Relaxed structures from a DFT study of atomic N adsorbed on Si(100)-(2×1), with one H on each dimer atom

They can include metastable forms and reference structures, such as a clean host or a free molecule. Learned potentials proposed many of the starting structures, and made any amorphous part.

A slab (H24NSi56, net moment 1 μB), relaxed in r2SCAN+rVV10 with the first 32 atoms held:
81
Lattice="10.8715 0 0 0 10.8715 0 0 0 27" pbc="T T F"
H 0.806 0.806 5.006
H 6.239 0.804 5
H 1.912 1.912 5.006
H 7.35 1.914 5
H 3.524 3.524 5.006
H 8.957 3.522 5
H 4.63 4.63 5.006
H 10.068 4.632 5
H 0.804 6.239 5
H 6.242 6.242 5.006
H 7.348 7.348 5.006
H 1.914 7.35 5
H 3.522 8.957 5
H 8.959 8.959 5.006
H 4.632 10.068 5
H 10.066 10.066 5.006
Si 0 0 5.928
Si 5.436 0 5.928
Si 2.718 2.718 5.928
Si 8.154 2.718 5.928
Si 0 5.436 5.928
Si 5.436 5.436 5.928
Si 2.718 8.154 5.928
Si 8.154 8.154 5.928
Si 4.077 1.359 7.287
Si 9.513 1.359 7.287
Si 1.359 4.077 7.287
Si 6.795 4.077 7.287
Si 4.077 6.795 7.287
Si 9.513 6.795 7.287
Si 1.359 9.513 7.287
Si 6.795 9.513 7.287
Si 2.719 0 8.635
Si 8.134 0.008 8.646
Si 10.85 2.74 8.642
Si 8.196 5.395 8.628
Si 2.708 5.456 8.645
Si 5.405 8.186 8.641
Si 5.457 2.696 8.654
Si 0.021 8.132 8.657
Si 1.347 1.372 9.941
Si 4.089 4.092 9.945
Si 6.81 6.781 9.867
Si 9.495 9.497 9.951
Si 6.791 1.333 10.078
Si 9.525 4.068 10.087
Si 1.386 6.799 10.081
Si 4.047 9.544 10.057
Si 10.851 0.001 11.25
Si 5.483 5.471 11.235
Si 8.114 8.105 11.248
Si 2.715 2.742 11.252
Si 5.394 0.004 11.483
Si 8.156 2.682 11.459
Si 0.036 5.436 11.466
Si 2.721 8.194 11.484
Si 9.523 1.23 12.746
Si 3.985 1.461 12.748
Si 6.749 4.122 12.694
Si 9.457 6.837 12.71
Si 4.351 6.939 12.683
Si 6.645 9.25 12.691
Si 1.257 9.6 12.748
Si 1.492 4.071 12.754
N 5.598 7.992 13.454
Si 0.48 2.238 13.945
Si 4.941 3.272 13.938
Si 3.356 5.097 13.938
Si 10.314 8.651 13.941
Si 8.5 10.25 13.935
Si 2.183 0.533 13.954
Si 7.948 5.618 14.04
Si 6.355 7.162 14.807
H 8.628 4.93 15.178
H 0.109 2.601 15.345
H 5.329 2.911 15.334
H 2.944 5.408 15.34
H 10.676 8.274 15.34
H 8.2 10.671 15.336
H 2.556 0.162 15.352
H 6.918 8.187 15.739
